Relaxed structures: I4/mmm Gd2BiO2(101) on Pnma NiSi(111)

4 cells of Gd2BiO2(101) on 3 of NiSi(111), with [1-1-1] along [10-1]; the film is strained by +4.3% and +0.1% in the plane and −1.5% along its normal. The learned potential PET-MAD placed the film on the substrate, for up to three pairs of terminations. DFT then relaxed up to 6 Å on each side of the interface, with the rest of the substrate held and the rest of the film rigid, and the same atoms of each slab alone.

The interface (16 Bi, 32 Gd, 60 Ni, 32 O and 60 Si atoms), relaxed in r2SCAN+rVV10:
200
Lattice="4.2806 6.2264 0 -14.0121 6.2264 0 0 0 40.32" pbc="T T F"
Si -3.016 2.707 7.151
Si -10.931 8.934 7.151
Si -4.833 8.934 7.151
Ni -1.384 1.145 7.343
Si -10.892 5.717 7.32
Si -4.794 5.717 7.32
Si 1.303 5.717 7.32
Si -13.231 6.461 7.331
Si -7.133 6.461 7.331
Si -1.036 6.461 7.331
Ni -9.298 7.371 7.343
Ni -3.2 7.371 7.343
Ni -8.671 4.868 7.592
Ni -2.573 4.868 7.592
Ni -10.488 11.094 7.592
Si -6.825 3.432 7.722
Si -0.727 3.432 7.722
Si -8.642 9.659 7.722
Ni -4.67 3.71 8.459
Ni 1.428 3.71 8.459
Ni -6.487 9.936 8.459
Ni -11.625 7.452 8.78
Ni -5.527 7.452 8.78
Ni 0.571 7.452 8.78
Si -1.451 1.576 9.524
Si -9.366 7.802 9.524
Si -3.268 7.802 9.524
Ni -13.772 6.249 9.691
Ni -7.674 6.249 9.691
Ni -1.576 6.249 9.691
Si -9.07 4.47 9.838
Si -2.973 4.47 9.838
Si -10.887 10.696 9.838
Si -11.515 5.456 9.874
Si -5.417 5.456 9.874
Si 0.68 5.456 9.874
Ni -6.819 3.718 10.089
Ni -0.721 3.718 10.089
Ni -8.636 9.944 10.089
Si 0.983 2.192 10.236
Si -6.931 8.418 10.236
Si -0.833 8.418 10.236
Ni -2.88 2.489 11.009
Ni -10.795 8.715 11.009
Ni -4.697 8.715 11.009
Ni -9.827 6.234 11.244
Ni -3.729 6.234 11.244
Ni 2.368 6.234 11.244
Si -13.677 6.536 11.971
Si -7.58 6.536 11.971
Si -1.482 6.536 11.971
Ni -5.871 5.009 12.182
Ni 0.227 5.009 12.182
Ni -7.688 11.235 12.182
Si -7.279 3.246 12.326
Si -1.182 3.246 12.326
Si -9.096 9.472 12.326
Si -3.622 4.249 12.385
Si 2.475 4.249 12.385
Si -5.439 10.476 12.385
Ni -5.031 2.486 12.528
Ni 1.067 2.486 12.528
Ni -6.848 8.712 12.528
Si -11.237 7.185 12.739
Si -5.139 7.185 12.739
Si 0.959 7.185 12.739
Ni -2.896 7.489 13.44
Ni -1.072 1.253 13.463
Ni -8.982 7.49 13.49
Ni -8.024 5.002 13.735
Ni -1.914 5.009 13.698
Ni -9.824 11.227 13.743
Si 0.34 5.307 14.448
Si -11.86 5.327 14.475
Si -5.769 5.304 14.453
Ni -4.066 3.765 14.682
Ni 2.033 3.777 14.68
Ni -5.878 10.005 14.727
Si 0.635 2.001 14.824
Si -1.818 3.021 14.837
Si -1.216 8.245 14.831
Si -7.293 8.279 14.829
Si -9.744 9.246 14.913
Si -3.662 9.216 14.874
Ni -5.046 7.45 15.027
Ni 1.061 7.478 14.983
Ni -11.138 7.474 15.071
Si -9.444 5.938 15.234
Si -3.326 5.944 15.164
Si 2.786 5.952 15.232
Ni -1.089 6.244 15.928
Ni -7.201 6.279 15.93
Ni -13.251 6.27 16.022
Ni -6.25 3.778 16.158
Ni -0.136 3.784 16.163
Ni -8.044 10.065 16.23
Si -4.008 4.121 17.007
Si 2.098 4.084 17.002
Ni -2.252 2.608 17.062
Ni -4.057 8.779 17.139
Si -5.837 10.31 17.122
Si 0.578 7.09 17.216
Ni -10.145 8.822 17.165
Si -0.076 1.804 17.317
Ni -3.306 6.321 17.345
Si -5.466 6.992 17.312
Ni -9.382 6.33 17.43
Si -1.845 8.031 17.444
Si -7.925 8.079 17.358
Ni 2.792 6.3 17.469
Si -11.629 7.177 17.524
Si -7.749 4.703 17.599
Si -1.634 4.753 17.632
Si -9.513 10.965 17.778
Ni 0.498 5.086 18.204
Ni -5.612 4.998 18.328
Ni -7.357 11.351 18.409
Ni -4.307 2.506 18.603
Ni 1.383 2.683 18.727
Ni -6.181 8.636 18.669
Bi -7.747 6.509 19.848
Bi 1.446 6.763 19.942
Bi -10.26 9.432 20
O 0.067 2.71 20.27
O -11.633 5.621 20.347
Gd -1.929 3.786 20.428
Gd -13.571 6.731 20.431
Gd -4.381 6.873 20.412
O -5.149 9.005 20.388
O -2.467 5.895 20.459
Bi -5.377 3.636 20.583
Gd -7.18 9.732 20.995
Gd -8.152 3.644 22.032
Gd 1.175 3.644 21.957
Gd -10.46 6.725 21.995
Gd -1.291 6.823 22.002
O -0.847 4.583 22.238
O -12.483 7.63 22.23
O -3.389 7.708 22.294
O -10.143 4.564 22.418
Bi 2.187 6.977 23.282
Bi -7.128 7.093 23.252
Bi -9.686 10.409 23.263
Bi -4.463 3.937 23.577
O 0.731 3.322 24.149
O -10.881 6.458 24.19
O -1.719 6.454 24.166
O -4.204 9.544 24.221
Gd -1.306 4.241 24.433
Gd -12.931 7.348 24.457
Gd -3.798 7.328 24.477
Gd -6.267 10.446 24.582
Gd -7.16 4.385 25.698
Gd 1.986 4.384 25.698
Gd -9.593 7.498 25.698
Gd -0.446 7.498 25.698
O -9.19 5.253 26.02
O -0.043 5.253 26.02
O -11.622 8.366 26.02
O -2.476 8.366 26.02
Bi -1.378 1.525 26.947
Bi -3.811 4.638 26.947
Bi -6.243 7.751 26.947
Bi -8.676 10.864 26.947
O -7.576 4.02 27.866
O 1.57 4.02 27.866
O -10.009 7.133 27.866
O -0.863 7.133 27.866
Gd -9.606 4.887 28.187
Gd -0.46 4.887 28.187
Gd -12.039 8 28.187
Gd -2.893 8 28.187
Gd -3.794 1.963 29.232
Gd -6.227 5.076 29.232
Gd 2.919 5.076 29.232
Gd -8.66 8.189 29.232
O -5.812 2.887 29.641
O -8.245 6 29.641
O 0.902 6 29.641
O -10.678 9.113 29.641
Bi -0.334 2.336 30.911
Bi -11.914 5.449 30.911
Bi -2.767 5.449 30.911
Bi -5.2 8.563 30.911
O -6.627 4.766 31.469
O 2.52 4.766 31.469
O -9.059 7.879 31.469
O 0.087 7.879 31.469
Gd -8.62 5.715 31.754
Gd 0.527 5.715 31.754
Gd -11.053 8.829 31.754
Gd -1.906 8.829 31.754
Gd -2.968 2.619 32.878
Gd -5.401 5.732 32.878
Gd 3.746 5.732 32.878
Gd -7.833 8.845 32.878
O -4.89 3.625 33.32
O -7.323 6.738 33.32
O 1.824 6.738 33.32
O -9.756 9.852 33.32

The strained slab of I4/mmm Gd2BiO2(101) alone (16 Bi, 32 Gd and 32 O atoms), relaxed in r2SCAN+rVV10:
80
Lattice="4.2806 6.2264 0 -14.0121 6.2264 0 0 0 26.88" pbc="T T F"
Bi -5.356 3.375 6.835
Bi -7.79 6.489 6.835
Bi 1.357 6.489 6.835
Bi -10.222 9.601 6.835
O -0.161 2.633 7.014
O -11.74 5.746 7.014
O -2.594 5.746 7.014
O -5.026 8.86 7.014
Gd 0.307 0.491 7.287
Gd -2.125 3.604 7.287
Gd -4.558 6.718 7.287
Gd -6.991 9.831 7.287
Gd 1.044 3.598 8.583
Gd -10.536 6.712 8.583
Gd -1.389 6.711 8.583
Gd -3.822 9.825 8.583
O -1.007 4.497 8.947
O -12.587 7.61 8.947
O -3.44 7.61 8.947
O -5.873 10.724 8.947
Bi -4.702 3.911 9.832
Bi -7.135 7.025 9.832
Bi 2.011 7.024 9.832
Bi -9.568 10.138 9.831
O 0.64 3.286 10.817
O -10.94 6.399 10.817
O -1.793 6.399 10.817
O -4.226 9.512 10.817
Gd -1.419 4.185 11.097
Gd -12.999 7.298 11.097
Gd -3.852 7.298 11.097
Gd -6.285 10.412 11.097
Gd -7.216 4.343 12.309
Gd 1.93 4.343 12.309
Gd -9.649 7.456 12.309
Gd -0.502 7.456 12.309
O -9.245 5.211 12.631
O -0.099 5.211 12.631
O -11.678 8.324 12.631
O -2.532 8.324 12.631
Bi -1.433 1.483 13.558
Bi -3.866 4.596 13.558
Bi -6.299 7.71 13.558
Bi -8.732 10.823 13.558
O -7.632 3.978 14.477
O 1.514 3.978 14.477
O -10.065 7.091 14.477
O -0.919 7.091 14.477
Gd -9.662 4.845 14.798
Gd -0.516 4.845 14.798
Gd -12.095 7.958 14.798
Gd -2.949 7.958 14.798
Gd -3.85 1.921 15.843
Gd -6.283 5.034 15.843
Gd 2.863 5.034 15.843
Gd -8.716 8.147 15.843
O -5.868 2.845 16.252
O -8.301 5.958 16.252
O 0.846 5.958 16.252
O -10.733 9.071 16.252
Bi -0.39 2.295 17.522
Bi -11.97 5.408 17.522
Bi -2.823 5.408 17.522
Bi -5.256 8.521 17.522
O -6.682 4.724 18.081
O 2.464 4.724 18.081
O -9.115 7.837 18.081
O 0.031 7.837 18.081
Gd -8.676 5.674 18.365
Gd 0.471 5.674 18.365
Gd -11.108 8.787 18.365
Gd -1.962 8.787 18.365
Gd -3.024 2.577 19.489
Gd -5.456 5.69 19.489
Gd 3.69 5.69 19.489
Gd -7.889 8.803 19.489
O -4.946 3.583 19.931
O -7.379 6.697 19.931
O 1.768 6.697 19.931
O -9.812 9.81 19.931

The interface (16 Bi, 32 Gd, 60 Ni, 32 O and 60 Si atoms), relaxed in r2SCAN+rVV10:
200
Lattice="4.2806 6.2264 0 -14.0121 6.2264 0 0 0 40.32" pbc="T T F"
Ni -11.272 7.168 7.366
Ni -5.175 7.168 7.366
Ni 0.923 7.168 7.366
Si -1.191 1.406 7.656
Si -9.106 7.633 7.656
Si -3.008 7.633 7.656
Si -11.307 5.046 7.842
Si -5.209 5.046 7.842
Si 0.888 5.046 7.842
Si -8.976 4.424 7.985
Si -2.879 4.424 7.985
Ni -13.497 6.068 7.975
Ni -7.399 6.068 7.975
Ni -1.302 6.068 7.975
Si -10.793 10.65 7.985
Ni -6.794 3.553 8.237
Ni -0.696 3.553 8.237
Ni -8.611 9.779 8.237
Si 1.106 2.139 8.312
Si -6.808 8.365 8.312
Si -0.711 8.365 8.312
Ni -2.784 2.45 9.174
Ni -10.699 8.677 9.174
Ni -4.601 8.677 9.174
Ni -9.773 6.186 9.383
Ni -3.675 6.186 9.383
Ni 2.422 6.186 9.383
Si -13.656 6.534 10.134
Si -7.558 6.534 10.134
Si -1.461 6.534 10.134
Ni -5.838 5 10.28
Ni 0.259 5 10.28
Ni -7.655 11.226 10.28
Si -7.236 3.247 10.492
Si -1.139 3.247 10.492
Si -3.595 4.207 10.496
Si 2.502 4.207 10.496
Si -9.053 9.473 10.492
Si -5.412 10.433 10.496
Ni -5.005 2.459 10.665
Ni 1.093 2.459 10.665
Ni -6.822 8.685 10.665
Si -11.21 7.145 10.854
Si -5.112 7.145 10.854
Si 0.985 7.145 10.854
Ni -1.063 1.245 11.608
Ni -8.978 7.471 11.608
Ni -2.88 7.471 11.608
Ni -8.003 4.991 11.871
Ni -1.905 4.991 11.871
Ni -9.82 11.217 11.871
Si -11.86 5.287 12.579
Si -5.763 5.287 12.579
Si 0.335 5.287 12.579
Ni -4.054 3.76 12.79
Ni 2.044 3.76 12.79
Ni -5.871 9.986 12.79
Si 0.635 1.997 12.933
Si -7.279 8.223 12.933
Si -1.182 8.223 12.933
Si -1.805 3 12.993
Si -9.72 9.226 12.993
Si -3.622 9.226 12.993
Ni -11.129 7.463 13.136
Ni -5.031 7.463 13.136
Ni 1.067 7.463 13.136
Si -9.42 5.936 13.347
Si -3.322 5.936 13.347
Si 2.776 5.936 13.347
Ni -13.269 6.244 14.023
Ni -7.184 6.221 14.073
Ni -1.053 6.257 14.083
Ni -6.213 3.772 14.347
Ni -0.101 3.772 14.288
Ni -7.997 9.963 14.308
Si -3.986 4.089 15.116
Si 2.138 4.103 15.073
Si -5.807 10.277 15.141
Ni -2.252 2.547 15.271
Ni -10.16 8.743 15.258
Ni -4.093 8.749 15.281
Si -0.007 1.774 15.412
Si -11.572 6.992 15.418
Si -5.488 6.964 15.453
Si 0.621 7.028 15.492
Si -7.927 7.951 15.493
Si -1.816 8.025 15.509
Ni 2.875 6.244 15.626
Ni -3.206 6.268 15.579
Ni -9.345 6.192 15.71
Si -9.442 10.924 15.691
Si -1.494 4.721 15.797
Si -7.616 4.691 15.857
Ni 0.706 5.041 16.553
Ni -7.271 11.252 16.586
Ni 1.666 2.584 16.73
Ni -5.363 5.051 16.749
Ni -4.429 2.556 16.823
Ni -6.256 8.615 16.879
Si -2.202 2.929 17.549
Ni -0.414 1.511 17.646
Si -4.006 9.007 17.648
Si -10.18 9.153 17.559
Si -3.614 5.988 17.809
Ni -8.406 7.686 17.781
Ni -9.59 11.484 17.789
Si -12.235 6.858 17.862
Ni -2.164 7.641 17.854
Ni -7.762 5.128 18.036
Ni -1.485 5.159 17.972
Si 0.093 6.793 18.055
Si 0.214 3.61 18.306
Si -6.25 6.771 18.253
Si -7.975 9.874 18.345
Ni -5.679 10.357 18.274
Si -6.066 3.58 18.462
Si -9.933 6.278 18.495
Ni 2.31 4.126 18.613
Si 2.461 6.311 18.617
Ni -3.846 3.968 18.702
O -5.833 6.986 19.914
O -8.218 10.026 20.056
O -1.327 0.624 20.203
O -3.406 3.931 20.519
Gd -13.25 5.933 20.507
Gd -1.549 2.844 20.605
Gd -6.157 9.167 20.595
Gd -3.771 6.085 20.739
Gd -7.335 5.815 21.455
Gd -9.743 8.857 21.486
Gd -4.96 2.75 21.563
Gd 1.631 5.657 21.61
O -7.677 8.002 21.819
O -3.018 1.654 21.911
O -5.337 5.009 21.91
O -10.259 11.001 21.855
Bi -10.808 5.806 22.647
Bi 1.051 2.168 22.675
Bi -3.92 8.809 22.724
Bi -1.428 5.309 22.847
O -4.594 2.97 23.747
O 2.141 6.009 23.745
O -7.054 6.05 23.707
O -9.417 9.142 23.688
Gd -2.561 2.004 24.096
Gd -4.987 5.167 24.145
Gd -7.394 8.227 24.102
Gd -9.832 11.337 24.09
Gd -8.331 4.967 25.272
Gd 0.816 4.967 25.272
Gd -10.764 8.081 25.272
Gd -1.617 8.081 25.272
O -6.301 4.099 25.593
O -8.734 7.212 25.593
O 0.412 7.212 25.593
O -11.167 10.325 25.593
Bi -0.101 1.601 26.521
Bi -2.534 4.714 26.521
Bi -4.967 7.827 26.521
Bi -7.4 10.94 26.521
O -7.915 5.332 27.44
O 1.232 5.332 27.44
O -10.347 8.445 27.44
O -1.201 8.445 27.44
Gd -5.884 4.465 27.761
Gd -8.317 7.578 27.761
Gd 0.829 7.578 27.761
Gd -10.75 10.691 27.761
Gd -9.211 4.319 28.903
Gd -0.064 4.319 28.903
Gd -11.643 7.433 28.903
Gd -2.497 7.433 28.903
O -7.18 3.403 29.236
O 1.967 3.403 29.236
O -9.613 6.516 29.236
O -0.466 6.516 29.236
Bi -0.932 0.908 30.143
Bi -3.365 4.021 30.143
Bi -5.798 7.134 30.143
Bi -8.231 10.247 30.143
O -8.837 4.603 31.066
O 0.309 4.603 31.066
O -11.27 7.716 31.066
O -2.124 7.716 31.066
Gd -6.826 3.674 31.436
Gd 2.32 3.674 31.436
Gd -9.259 6.787 31.436
Gd -0.112 6.787 31.436
Gd -0.837 3.696 32.656
Gd -12.416 6.809 32.656
Gd -3.27 6.809 32.656
Gd -5.703 9.922 32.656
O 1.103 2.707 32.952
O -10.476 5.821 32.952
O -1.33 5.821 32.952
O -3.763 8.934 32.952
Bi -4.052 3.469 33.12
Bi -6.485 6.582 33.12
Bi 2.662 6.582 33.12
Bi -8.918 9.695 33.12

The strained slab of I4/mmm Gd2BiO2(101) alone (16 Bi, 32 Gd and 32 O atoms), relaxed in r2SCAN+rVV10:
80
Lattice="4.2806 6.2264 0 -14.0121 6.2264 0 0 0 26.88" pbc="T T F"
O -1.21 0.554 6.895
O -3.638 3.675 6.911
O -6.061 6.786 6.914
O -8.497 9.897 6.9
Gd -8.971 12.031 7.344
Gd -1.673 2.691 7.356
Gd -4.087 5.818 7.379
Gd -6.522 8.921 7.362
Gd -4.932 2.639 8.493
Gd 1.786 5.747 8.494
Gd -7.36 5.75 8.497
Gd -9.786 8.868 8.495
O -2.897 1.718 8.8
O -5.324 4.838 8.81
O -7.751 7.955 8.806
O -10.189 11.066 8.8
Bi 0.979 2.428 9.227
Bi -1.432 5.507 9.244
Bi -10.637 5.615 9.241
Bi -3.894 8.692 9.232
O -4.535 2.93 10.639
O -6.963 6.05 10.642
O 2.181 6.044 10.638
O -9.397 9.162 10.64
Gd -2.495 2.017 11.04
Gd -4.926 5.129 11.047
Gd -7.361 8.244 11.047
Gd -9.788 11.36 11.041
Gd -8.335 4.924 12.111
Gd 0.812 4.924 12.111
Gd -10.768 8.037 12.111
Gd -1.621 8.037 12.111
O -6.305 4.056 12.432
O -8.738 7.169 12.432
O 0.408 7.169 12.432
O -11.171 10.282 12.432
Bi -0.105 1.557 13.36
Bi -2.538 4.67 13.36
Bi -4.971 7.783 13.36
Bi -7.404 10.897 13.36
O -7.919 5.289 14.278
O 1.228 5.289 14.278
O -10.351 8.402 14.278
O -1.205 8.402 14.278
Gd -5.889 4.422 14.6
Gd -8.322 7.535 14.6
Gd 0.825 7.535 14.6
Gd -10.754 10.648 14.6
Gd -9.215 4.276 15.742
Gd -0.068 4.276 15.742
Gd -11.648 7.389 15.742
Gd -2.501 7.389 15.742
O -7.184 3.36 16.075
O 1.963 3.36 16.075
O -9.617 6.473 16.075
O -0.47 6.473 16.075
Bi -0.936 0.864 16.981
Bi -3.369 3.977 16.981
Bi -5.802 7.091 16.981
Bi -8.235 10.204 16.981
O -8.841 4.56 17.904
O 0.305 4.56 17.904
O -11.274 7.673 17.904
O -2.128 7.673 17.904
Gd -6.83 3.631 18.274
Gd 2.316 3.631 18.274
Gd -9.263 6.744 18.274
Gd -0.117 6.744 18.274
Gd -0.841 3.652 19.494
Gd -12.42 6.765 19.494
Gd -3.274 6.765 19.494
Gd -5.707 9.878 19.494
O 1.099 2.664 19.791
O -10.48 5.777 19.791
O -1.334 5.777 19.791
O -3.767 8.89 19.791
Bi -4.056 3.425 19.959
Bi -6.489 6.539 19.959
Bi 2.658 6.539 19.959
Bi -8.922 9.652 19.959

The interface (16 Bi, 32 Gd, 60 Ni, 32 O and 60 Si atoms), relaxed in r2SCAN+rVV10:
200
Lattice="4.2806 6.2264 0 -14.0121 6.2264 0 0 0 40.32" pbc="T T F"
Si -3.016 2.707 7.13
Si -10.931 8.934 7.13
Si -4.833 8.934 7.13
Ni -1.384 1.145 7.322
Si -10.892 5.717 7.299
Si -4.794 5.717 7.299
Si 1.303 5.717 7.299
Si -13.231 6.461 7.31
Si -7.133 6.461 7.31
Si -1.036 6.461 7.31
Ni -9.298 7.371 7.322
Ni -3.2 7.371 7.322
Ni -8.671 4.868 7.571
Ni -2.573 4.868 7.571
Ni -10.488 11.094 7.571
Si -6.825 3.432 7.701
Si -0.727 3.432 7.701
Si -8.642 9.659 7.701
Ni -4.67 3.71 8.438
Ni 1.428 3.71 8.438
Ni -6.487 9.936 8.438
Ni -11.625 7.452 8.758
Ni -5.527 7.452 8.758
Ni 0.571 7.452 8.758
Si -1.451 1.576 9.502
Si -9.366 7.802 9.502
Si -3.268 7.802 9.502
Ni -13.772 6.249 9.67
Ni -7.674 6.249 9.67
Ni -1.576 6.249 9.67
Si -9.07 4.47 9.817
Si -2.973 4.47 9.817
Si -10.887 10.696 9.817
Si -11.515 5.456 9.853
Si -5.417 5.456 9.853
Si 0.68 5.456 9.853
Ni -6.819 3.718 10.069
Ni -0.721 3.718 10.069
Ni -8.636 9.944 10.069
Si 0.983 2.192 10.215
Si -6.931 8.418 10.215
Si -0.833 8.418 10.215
Ni -2.88 2.489 10.988
Ni -10.795 8.715 10.988
Ni -4.697 8.715 10.988
Ni -9.827 6.234 11.223
Ni -3.729 6.234 11.223
Ni 2.368 6.234 11.223
Si -13.677 6.536 11.95
Si -7.58 6.536 11.95
Si -1.482 6.536 11.95
Ni -5.871 5.009 12.162
Ni 0.227 5.009 12.162
Ni -7.688 11.235 12.162
Si -7.279 3.246 12.305
Si -1.182 3.246 12.305
Si -9.096 9.472 12.305
Si -3.622 4.249 12.364
Si 2.475 4.249 12.364
Si -5.439 10.476 12.364
Ni -5.031 2.486 12.507
Ni 1.067 2.486 12.507
Ni -6.848 8.712 12.507
Si -11.237 7.185 12.718
Si -5.139 7.185 12.718
Si 0.959 7.185 12.718
Ni -1.072 1.269 13.444
Ni -9.001 7.473 13.441
Ni -2.884 7.496 13.414
Ni -8.028 5.007 13.695
Ni -1.895 5.006 13.665
Ni -9.819 11.221 13.707
Si -5.784 5.307 14.442
Si 0.333 5.335 14.445
Si -11.863 5.303 14.46
Ni 2.015 3.783 14.633
Ni -4.056 3.771 14.663
Ni -5.894 9.971 14.72
Si 0.624 2.024 14.829
Si -7.328 8.222 14.849
Si -1.202 8.288 14.798
Si -9.782 9.21 14.843
Si -3.649 9.244 14.816
Si -1.817 3.027 14.864
Ni -11.151 7.438 15.047
Ni -5.037 7.458 14.989
Ni 1.072 7.479 15.039
Si -3.331 5.932 15.07
Si -9.431 5.918 15.211
Si 2.787 5.952 15.16
Ni -1.08 6.332 15.89
Ni -7.209 6.226 15.982
Ni -13.27 6.28 15.991
Ni -6.264 3.804 16.148
Ni -8.13 10.019 16.148
Ni -0.136 3.84 16.18
Si -4.013 4.163 16.998
Si 2.056 4.191 16.959
Ni -4.097 8.842 17.013
Ni -2.288 2.688 17.119
Ni -10.196 8.837 17.105
Si -5.913 10.257 17.083
Ni -3.346 6.387 17.201
Si -5.513 7.091 17.245
Ni 2.717 6.409 17.316
Si -0.101 1.874 17.353
Ni -9.474 6.293 17.41
Si -8.029 8.028 17.406
Si -1.907 8.073 17.363
Si -11.618 7.106 17.491
Si 0.543 7.197 17.496
Si -1.609 4.921 17.581
Si -9.693 10.978 17.65
Si -7.775 4.708 17.741
Ni -5.599 5.136 18.194
Ni -7.556 11.154 18.322
Ni 0.54 5.133 18.397
Ni 1.557 2.705 18.551
Ni -6.291 8.538 18.646
Ni -4.655 2.702 18.692
Gd -13.384 6.699 20.01
Gd -3.588 6.909 19.958
Gd -1.444 3.485 20.113
Gd -9.755 4.431 20.226
O -5.34 8.392 20.309
O -7.643 11.217 20.292
Bi -6.387 4.043 20.466
O -3.142 4.821 20.471
Bi -0.122 6.868 20.468
O -1.186 1.411 20.65
Bi 1.964 4.169 20.75
Bi -9.114 7.534 21.752
O -3.896 6.826 22.195
O -13.247 6.586 22.271
O -6.152 10.036 22.255
O -1.684 3.465 22.372
Gd -5.884 7.834 22.401
Gd -8.267 10.689 22.418
Gd -3.618 4.599 22.554
Gd -1.3 1.251 22.76
Gd -11.848 7.689 23.649
Gd -0.244 4.566 23.652
Gd -2.585 7.81 23.728
Gd -9.243 4.793 23.811
O 0.16 2.414 24.044
O -11.386 5.546 24.046
O -2.202 5.625 24.015
O -4.569 8.768 24.026
Bi -8.304 7.957 24.983
Bi -3.655 2.024 25.15
Bi -5.998 5.083 25.067
Bi 3.231 4.928 25.2
O -9.767 4.35 25.885
O -0.62 4.351 25.885
O -12.199 7.464 25.885
O -3.053 7.464 25.885
Gd -0.217 2.104 26.206
Gd -2.65 5.218 26.206
Gd -5.083 8.331 26.206
Gd -7.516 11.444 26.206
Gd -8.512 5.428 27.392
Gd 0.635 5.428 27.392
Gd -10.945 8.541 27.392
Gd -1.798 8.541 27.392
O 1.038 3.183 27.713
O -10.541 6.296 27.713
O -1.395 6.296 27.713
O -3.828 9.409 27.713
Bi -2.729 2.568 28.64
Bi -5.162 5.681 28.64
Bi -7.595 8.794 28.64
Bi -10.028 11.908 28.64
O -8.936 5.062 29.57
O 0.21 5.062 29.57
O -11.369 8.176 29.57
O -2.223 8.176 29.57
Gd 0.549 2.822 29.772
Gd -11.031 5.936 29.772
Gd -1.884 5.936 29.772
Gd -4.317 9.049 29.772
Gd -5.387 2.827 31.276
Gd -7.82 5.941 31.276
Gd 1.327 5.941 31.276
Gd -10.253 9.054 31.276
O -7.399 3.762 31.412
O 1.748 3.762 31.412
O -9.831 6.875 31.412
O -0.685 6.875 31.412
Bi -2.136 3.128 31.983
Bi -13.715 6.242 31.983
Bi -4.569 6.242 31.983
Bi -7.002 9.355 31.983
Gd 1.016 3.189 33.285
O -8.618 5.314 33.347
O 0.528 5.314 33.347
Gd -10.563 6.302 33.285
Gd -1.417 6.302 33.285
O -11.051 8.428 33.347
O -1.905 8.428 33.347
Gd -3.85 9.415 33.285

The strained slab of I4/mmm Gd2BiO2(101) alone (16 Bi, 32 Gd and 32 O atoms), relaxed in r2SCAN+rVV10:
80
Lattice="4.2806 6.2264 0 -14.0121 6.2264 0 0 0 26.88" pbc="T T F"
O -0.208 2.071 6.843
O -2.628 5.185 6.841
O -5.061 8.292 6.839
Gd -5.527 10.443 6.849
O -7.521 11.406 6.836
Gd -0.627 4.234 6.871
Gd -12.23 7.34 6.861
Gd -3.064 7.338 6.859
Bi 2.494 4.258 8.095
Bi -6.723 4.396 8.056
Bi -9.075 7.358 8.061
Bi 0.016 7.451 8.1
O -1.351 3.68 8.796
O -12.934 6.79 8.793
O -3.771 6.799 8.793
O -6.222 9.904 8.79
Gd -0.972 1.47 8.92
Gd -3.398 4.588 8.918
Gd -5.823 7.7 8.92
Gd -8.268 10.81 8.918
Gd -9.255 4.658 10.409
Gd -0.106 4.655 10.411
Gd -11.689 7.766 10.411
Gd -2.536 7.769 10.415
O 0.21 2.394 10.643
O -11.371 5.512 10.643
O -2.219 5.513 10.644
O -4.645 8.63 10.643
Bi -3.46 1.829 11.838
Bi 3.231 4.97 11.839
Bi -5.894 4.955 11.861
Bi -8.353 8.098 11.856
O -0.62 4.278 12.52
O -12.199 7.391 12.52
O -3.053 7.391 12.52
O -5.486 10.504 12.52
Gd -0.217 2.032 12.841
Gd -2.65 5.145 12.841
Gd -5.083 8.258 12.841
Gd -7.516 11.371 12.841
Gd -8.512 5.355 14.027
Gd 0.635 5.355 14.027
Gd -10.945 8.468 14.027
Gd -1.798 8.468 14.027
O 1.038 3.11 14.349
O -10.541 6.223 14.349
O -1.395 6.223 14.349
O -3.828 9.336 14.349
Bi -2.729 2.495 15.276
Bi -5.162 5.609 15.276
Bi -7.595 8.722 15.276
Bi -10.028 11.835 15.276
O -8.936 4.99 16.205
O 0.21 4.99 16.205
O -11.369 8.103 16.205
O -2.223 8.103 16.205
Gd 0.549 2.75 16.408
Gd -11.031 5.863 16.408
Gd -1.884 5.863 16.408
Gd -4.317 8.976 16.408
Gd -5.387 2.755 17.912
Gd -7.82 5.868 17.912
Gd 1.327 5.868 17.912
Gd -10.253 8.981 17.912
O -7.399 3.689 18.048
O 1.748 3.689 18.048
O -9.831 6.802 18.048
O -0.685 6.802 18.048
Bi -2.136 3.056 18.619
Bi -13.715 6.169 18.619
Bi -4.569 6.169 18.619
Bi -7.001 9.282 18.619
Gd 1.016 3.116 19.92
Gd -10.563 6.229 19.92
Gd -1.417 6.229 19.92
Gd -3.849 9.342 19.92
O -8.618 5.242 19.982
O 0.528 5.242 19.982
O -11.051 8.355 19.982
O -1.905 8.355 19.982
